Relaxed structures: Pm-3m BaSnO3(100) on P21/c As2Se3(010)

3 cells of BaSnO3(100) on 1 of As2Se3(010), with [010] along [100]; the film is strained by +4.5% and −2.0% in the plane and −0.4% along its normal. The learned potential PET-MAD placed the film on the substrate, for up to three pairs of terminations. DFT then relaxed up to 6 Å on each side of the interface, with the rest of the substrate held and the rest of the film rigid, and the same atoms of each slab alone.

The strained slab of Pm-3m BaSnO3(100) alone (15 Ba, 45 O and 15 Sn atoms), relaxed in r2SCAN+rVV10:
75
Lattice="4.3063 0 0 -0.1093 12.1222 0 0 0 32" pbc="T T F"
O 2.882 3.573 6.768
O 2.845 7.613 6.77
O 2.809 11.654 6.768
O 0.746 1.552 6.921
Sn 2.898 1.552 6.862
O 0.709 5.593 6.92
Sn 2.861 5.593 6.862
O 0.673 9.633 6.92
Sn 2.825 9.634 6.862
Ba 0.726 3.572 8.826
Ba 0.689 7.613 8.826
Ba 0.653 11.654 8.826
O 2.899 1.553 8.87
O 2.862 5.592 8.87
O 2.826 9.635 8.87
O 0.745 1.552 10.922
Sn 2.898 1.552 10.922
O 2.881 3.573 10.905
O 0.709 5.593 10.922
Sn 2.862 5.593 10.922
O 2.845 7.614 10.904
O 0.673 9.634 10.922
Sn 2.825 9.634 10.922
O 2.809 11.654 10.905
O 2.898 1.553 12.962
Ba 0.727 3.573 12.962
O 2.862 5.593 12.962
Ba 0.69 7.614 12.962
O 2.825 9.634 12.962
Ba 0.654 11.654 12.962
O 0.745 1.553 15.015
Sn 2.898 1.553 15.015
O 2.88 3.573 15.015
O 0.708 5.593 15.015
Sn 2.862 5.593 15.015
O 2.843 7.614 15.015
O 0.672 9.634 15.015
Sn 2.825 9.634 15.015
O 2.807 11.654 15.015
O 2.898 1.553 17.067
Ba 0.727 3.573 17.067
O 2.862 5.593 17.067
Ba 0.69 7.614 17.067
O 2.825 9.634 17.067
Ba 0.654 11.654 17.067
O 0.745 1.553 19.12
Sn 2.898 1.553 19.12
O 2.88 3.573 19.12
O 0.708 5.593 19.12
Sn 2.862 5.593 19.12
O 2.843 7.614 19.12
O 0.672 9.634 19.12
Sn 2.825 9.634 19.12
O 2.807 11.654 19.12
Ba 0.725 3.571 21.137
Ba 0.688 7.611 21.137
Ba 0.652 11.652 21.137
O 2.897 1.554 21.169
O 2.86 5.594 21.169
O 2.824 9.635 21.169
O 0.744 1.552 23.219
Sn 2.898 1.552 23.23
O 2.88 3.571 23.186
O 0.708 5.593 23.219
Sn 2.861 5.592 23.23
O 2.843 7.612 23.186
O 0.671 9.633 23.219
Sn 2.825 9.633 23.23
O 2.807 11.652 23.186
Ba 0.728 3.572 25.115
Ba 0.692 7.613 25.115
Ba 0.656 11.653 25.115
O 2.893 1.551 25.256
O 2.857 5.592 25.256
O 2.82 9.633 25.256

The interface (20 As, 15 Ba, 45 O, 30 Se and 15 Sn atoms), relaxed in r2SCAN+rVV10:
125
Lattice="4.3063 0 0 -0.1093 12.1222 0 0 0 57.6" pbc="T T F"
Se 2.314 10.37 6.817
Se 2.379 4.961 6.972
As 3.853 12.05 7.666
As 3.94 3.297 7.808
Se 0.331 7.639 7.865
Se 2.532 1.573 8.805
As 1.745 9.346 8.9
As 1.745 6.024 9.018
Se 0.171 11.004 9.724
Se 0.216 4.325 9.901
Se 4.123 7.921 11.801
Se 4.177 1.185 12.085
As 2.615 6.195 12.648
As 2.608 2.859 12.867
Se 1.805 10.65 12.913
Se 4.013 4.589 13.873
As 0.4 8.92 13.92
As 0.517 0.134 14.138
Se 1.97 7.246 14.701
Se 2.025 1.86 14.986
Se 2.172 10.262 16.792
Se 2.227 4.877 17.077
As 3.68 11.988 17.639
As 3.797 3.203 17.858
Se 0.184 7.533 17.904
Se 2.391 1.472 18.864
As 1.589 9.264 18.911
As 1.582 5.927 19.129
Se 0.02 10.938 19.692
Se 0.074 4.201 19.976
Se 4.123 7.921 21.783
Se 4.177 1.185 22.067
As 2.615 6.195 22.63
As 2.608 2.859 22.848
Se 1.805 10.65 22.895
Se 4.013 4.589 23.855
As 0.4 8.92 23.902
As 0.517 0.134 24.12
Se 1.97 7.246 24.683
Se 2.025 1.86 24.967
Se 2.413 10.271 26.945
Se 2.475 4.984 27.07
As 4.045 3.26 27.719
As 3.933 12.043 27.659
Se 0.377 7.616 28.052
Se 2.647 1.561 28.82
As 1.769 9.328 29.077
As 1.8 5.958 29.172
Se 0.256 11.057 29.779
Se 0.322 4.215 29.869
O 0.668 5.663 32.24
O 0.633 9.654 32.23
O 0.635 1.593 32.331
Ba 2.688 3.55 32.439
Ba 2.792 7.659 32.365
Ba 2.624 11.768 32.414
Sn 0.614 1.594 34.335
Sn 0.613 5.64 34.284
O 2.773 5.641 34.294
O 0.594 7.659 34.311
Sn 0.58 9.676 34.277
O 2.739 9.675 34.286
O 2.78 1.594 34.363
O 0.617 3.627 34.36
O 0.549 11.686 34.355
O 0.635 1.595 36.373
Ba 2.776 3.629 36.389
O 0.616 5.653 36.355
Ba 2.747 7.66 36.373
O 0.581 9.663 36.353
Ba 2.704 11.684 36.386
Sn 0.645 1.596 38.406
O 2.798 1.596 38.406
O 0.627 3.617 38.406
Sn 0.609 5.637 38.406
O 2.762 5.637 38.406
O 0.59 7.657 38.406
Sn 0.572 9.678 38.406
O 2.725 9.678 38.406
O 0.554 11.698 38.406
O 0.645 1.596 40.458
Ba 2.78 3.617 40.458
O 0.609 5.637 40.458
Ba 2.744 7.657 40.458
O 0.572 9.678 40.458
Ba 2.707 11.698 40.458
Sn 0.645 1.596 42.511
O 2.798 1.596 42.511
O 0.627 3.617 42.511
Sn 0.609 5.637 42.511
O 2.762 5.637 42.511
O 0.59 7.657 42.511
Sn 0.572 9.678 42.511
O 2.725 9.678 42.511
O 0.554 11.698 42.511
O 0.645 1.596 44.563
Ba 2.78 3.617 44.563
O 0.609 5.637 44.563
Ba 2.744 7.657 44.563
O 0.572 9.678 44.563
Ba 2.707 11.698 44.563
Sn 0.645 1.595 46.605
O 2.8 1.597 46.602
O 0.633 3.616 46.618
Sn 0.608 5.636 46.605
O 2.764 5.638 46.602
O 0.597 7.656 46.618
Sn 0.572 9.677 46.605
O 2.727 9.678 46.602
O 0.561 11.697 46.618
O 0.646 1.597 48.655
Ba 2.777 3.614 48.708
O 0.609 5.637 48.655
Ba 2.741 7.654 48.708
O 0.573 9.678 48.655
Ba 2.704 11.695 48.708
O 2.797 1.595 50.602
O 2.76 5.635 50.602
O 2.724 9.676 50.602
Sn 0.641 1.597 50.668
Sn 0.605 5.638 50.668
Sn 0.568 9.679 50.668
O 0.633 3.617 50.778
O 0.596 7.658 50.778
O 0.56 11.698 50.778

The strained slab of Pm-3m BaSnO3(100) alone (15 Ba, 45 O and 15 Sn atoms), relaxed in r2SCAN+rVV10:
75
Lattice="4.3063 0 0 -0.1093 12.1222 0 0 0 32" pbc="T T F"
O 0.647 1.598 6.747
O 0.611 5.639 6.747
O 0.575 9.68 6.747
Ba 2.783 3.618 6.896
Ba 2.746 7.659 6.896
Ba 2.71 11.7 6.896
Sn 0.648 1.598 8.77
O 2.801 1.598 8.787
O 0.63 3.619 8.821
Sn 0.611 5.639 8.77
O 2.765 5.639 8.787
O 0.594 7.659 8.821
Sn 0.575 9.68 8.77
O 2.728 9.68 8.787
O 0.557 11.7 8.821
O 0.648 1.599 10.836
O 0.612 5.639 10.836
O 0.575 9.68 10.836
Ba 2.783 3.619 10.861
Ba 2.746 7.659 10.861
Ba 2.71 11.7 10.861
Sn 0.648 1.599 12.882
O 2.801 1.599 12.882
O 0.63 3.619 12.882
Sn 0.612 5.64 12.882
O 2.765 5.64 12.882
O 0.594 7.66 12.882
Sn 0.575 9.68 12.882
O 2.728 9.68 12.882
O 0.557 11.701 12.882
O 0.648 1.599 14.934
Ba 2.783 3.619 14.934
O 0.612 5.64 14.934
Ba 2.747 7.66 14.934
O 0.575 9.68 14.934
Ba 2.71 11.701 14.934
Sn 0.648 1.599 16.987
O 2.801 1.599 16.987
O 0.63 3.619 16.987
Sn 0.612 5.64 16.987
O 2.765 5.64 16.987
O 0.594 7.66 16.987
Sn 0.575 9.68 16.987
O 2.728 9.68 16.987
O 0.557 11.701 16.987
O 0.648 1.599 19.039
Ba 2.783 3.619 19.039
O 0.612 5.64 19.039
Ba 2.747 7.66 19.039
O 0.575 9.68 19.039
Ba 2.71 11.701 19.039
Sn 0.648 1.598 21.081
O 2.803 1.599 21.078
O 0.636 3.618 21.095
Sn 0.611 5.639 21.081
O 2.767 5.64 21.078
O 0.6 7.659 21.095
Sn 0.575 9.679 21.081
O 2.73 9.681 21.078
O 0.564 11.7 21.095
O 0.649 1.599 23.131
O 0.612 5.64 23.131
O 0.576 9.681 23.131
Ba 2.78 3.616 23.184
Ba 2.744 7.657 23.184
Ba 2.708 11.698 23.184
Sn 0.644 1.6 25.144
O 2.8 1.597 25.078
Sn 0.608 5.64 25.144
O 2.764 5.638 25.078
Sn 0.571 9.681 25.144
O 2.727 9.678 25.078
O 0.636 3.619 25.254
O 0.599 7.66 25.254
O 0.563 11.701 25.254
